Relaxed structures: C2/c PrNbO4(22-1) on Fd-3m Ge(111)

1 cell of PrNbO4(22-1) on 4 of Ge(111), with [1-10] along [1-21]; the film is strained by +4.1% and +1.0% in the plane and −1.8% along its normal. The learned potential PET-MAD placed the film on the substrate, for up to three pairs of terminations. DFT then relaxed up to 6 Å on each side of the interface, with the rest of the substrate held and the rest of the film rigid, and the same atoms of each slab alone.

The interface (56 Ge, 4 H, 12 Nb, 48 O and 12 Pr atoms), relaxed in r2SCAN+rVV10:
132
Lattice="0 6.9296 0 -8.0016 0 0 0 0 56" pbc="T T F"
H -5.991 1.156 7.109
H -1.99 1.156 7.109
H -7.991 4.621 7.109
H -3.99 4.621 7.109
Ge -5.992 1.157 8.651
Ge -1.992 1.157 8.651
Ge -7.993 4.622 8.651
Ge -3.992 4.622 8.651
Ge -7.994 2.312 9.43
Ge -3.993 2.312 9.43
Ge -5.993 5.776 9.43
Ge -1.992 5.776 9.43
Ge -7.994 2.311 11.875
Ge -3.993 2.311 11.875
Ge -5.994 5.775 11.875
Ge -1.993 5.775 11.875
Ge -7.995 0.001 12.697
Ge -3.994 0.001 12.697
Ge -5.994 3.465 12.697
Ge -1.994 3.465 12.697
Ge -4.001 0 15.146
Ge 0 0 15.146
Ge -6.001 3.465 15.146
Ge -2 3.465 15.146
Ge -6.001 1.155 15.963
Ge -2 1.155 15.963
Ge -4.001 4.62 15.963
Ge 0 4.62 15.963
Ge -6.001 1.155 18.413
Ge -2 1.155 18.413
Ge -4.001 4.62 18.413
Ge 0 4.62 18.413
Ge -4.001 2.31 19.229
Ge 0 2.31 19.229
Ge -6.001 5.775 19.229
Ge -2 5.775 19.229
Ge -4.001 2.31 21.679
Ge 0 2.31 21.679
Ge -6.001 5.775 21.679
Ge -2 5.775 21.679
Ge -4.001 0 22.496
Ge 0 0 22.496
Ge -6.001 3.465 22.496
Ge -2 3.465 22.496
Ge -1.99 3.441 24.915
Ge -7.974 0.017 24.965
Ge -3.994 0.022 24.965
Ge -6.011 3.439 24.952
Ge -3.989 4.601 25.655
Ge -0.016 4.615 25.722
Ge -1.972 1.151 25.8
Ge -5.987 1.152 25.894
Ge -3.9 4.588 28.051
Ge -0.145 4.719 28.16
Ge -2.048 1.167 28.266
Ge -5.863 1.226 28.443
Ge -5.97 5.659 28.777
Ge -0.015 2.399 28.99
Ge -2.125 5.813 29.182
Ge -3.862 2.476 29.288
O -5.891 4.931 30.495
O -0.161 2.707 30.943
O -6.124 0.35 31.742
O -1.298 0.206 31.993
Pr -1.655 4.716 32.026
Nb -7.738 1.204 32.064
Pr -3.754 1.154 32.093
Nb -5.72 4.902 32.304
O -3.943 5.708 32.564
O -5.335 3.104 32.681
O -7.524 5.117 32.914
O -2.158 2.71 33.307
O -7.53 1.427 33.881
O -4.192 0.819 34.404
O -2.088 5.355 34.412
O -5.549 5.167 34.643
Nb -3.828 5.992 34.913
Pr -5.858 2.669 35.072
Pr -7.891 6.189 35.101
Nb -1.873 2.859 35.169
O -0.187 3.686 35.529
O -1.589 1.116 35.728
O -3.604 3.451 35.742
O -6.309 0.667 36.4
O -3.596 6.143 36.745
O -6.29 3.312 37.386
O -0.389 5.683 37.391
O -1.732 3.146 37.685
Nb -0.023 3.945 37.936
Pr -2.037 0.624 38.061
Pr -4.023 4.175 38.098
Nb -6.038 0.852 38.223
O -4.331 1.649 38.48
O -7.774 1.478 38.775
O -5.665 6.046 38.769
O -2.457 5.581 39.411
O -7.746 4.128 39.757
O -2.438 1.296 40.398
O -4.539 3.668 40.403
O -5.882 1.13 40.696
Nb -4.173 1.929 40.947
Pr -0.172 2.159 41.109
Pr -6.187 5.538 41.072
Nb -2.187 5.766 41.234
O -0.479 6.563 41.492
O -1.813 4.03 41.78
O -3.922 6.392 41.786
O -6.608 3.566 42.423
O -3.894 2.112 42.768
O -0.608 1.662 43.448
O -6.602 6.24 43.429
O -2.013 6.034 43.688
Nb -0.311 6.856 44.013
Pr -2.376 3.52 44.078
Pr -4.309 0.1 44.153
Nb -6.378 3.741 44.257
O -4.686 4.546 44.45
O -5.993 1.998 44.847
O -0.125 4.353 44.827
O -2.68 1.482 45.39
O -7.986 0.053 45.846
O -2.731 4.39 46.412
O -4.982 6.576 46.459
O -6.254 3.937 46.736
Pr -6.34 1.592 47.08
Nb -4.534 4.824 47.09
Pr -0.626 4.966 47.105
Nb -2.407 1.616 47.229
O -0.789 2.597 47.546
O -4.109 2.268 47.738
O -1.987 6.897 47.874
O -4.55 5.073 48.802

The strained slab of C2/c PrNbO4(22-1) alone (12 Nb, 48 O and 12 Pr atoms), relaxed in r2SCAN+rVV10:
72
Lattice="0 6.9296 0 -8.0016 0 0 0 0 32" pbc="T T F"
O -5.659 4.642 6.816
O -0.182 2.838 7.782
O -6.093 0.517 7.864
O -1.426 0.198 8.056
Nb -7.788 1.164 8.385
Nb -5.674 4.853 8.525
Pr -3.849 1.146 8.566
Pr -1.553 4.731 8.551
O -3.937 5.711 8.915
O -5.225 3.101 9.142
O -7.458 5.355 9.214
O -2.224 2.697 9.761
O -7.512 1.283 10.225
O -4.214 0.757 10.795
O -2.059 5.332 10.803
O -5.535 5.124 11.178
Nb -3.834 5.927 11.341
Pr -5.884 2.648 11.454
Pr -7.816 6.17 11.517
Nb -1.879 2.825 11.598
O -0.171 3.651 11.891
O -1.579 1.085 12.145
O -3.603 3.433 12.172
O -6.29 0.646 12.814
O -3.576 6.122 13.16
O -6.27 3.291 13.801
O -0.37 5.662 13.805
O -1.712 3.124 14.099
Nb -0.004 3.923 14.35
Pr -2.017 0.602 14.475
Pr -4.004 4.153 14.512
Nb -6.019 0.831 14.637
O -4.311 1.628 14.895
O -7.754 1.457 15.189
O -5.646 6.024 15.183
O -2.438 5.56 15.826
O -7.727 4.106 16.171
O -2.419 1.275 16.812
O -4.52 3.646 16.817
O -5.862 1.109 17.11
Nb -4.154 1.908 17.361
Pr -0.152 2.137 17.523
Pr -6.168 5.516 17.486
Nb -2.167 5.745 17.648
O -0.46 6.542 17.906
O -1.794 4.008 18.194
O -3.903 6.37 18.201
O -6.588 3.544 18.837
O -3.875 2.09 19.182
O -6.582 6.218 19.843
O -0.589 1.641 19.862
O -1.994 6.012 20.102
Nb -0.291 6.834 20.427
Pr -2.357 3.498 20.492
Pr -4.29 0.078 20.567
Nb -6.359 3.72 20.671
O -4.667 4.524 20.864
O -0.105 4.331 21.242
O -5.974 1.976 21.261
O -2.66 1.46 21.804
O -7.966 0.031 22.26
O -2.712 4.368 22.826
O -4.962 6.554 22.873
O -6.234 3.916 23.151
Pr -6.321 1.571 23.494
Nb -4.514 4.803 23.505
Pr -0.607 4.944 23.519
Nb -2.388 1.594 23.643
O -0.769 2.575 23.96
O -4.09 2.247 24.153
O -1.967 6.875 24.288
O -4.53 5.051 25.216
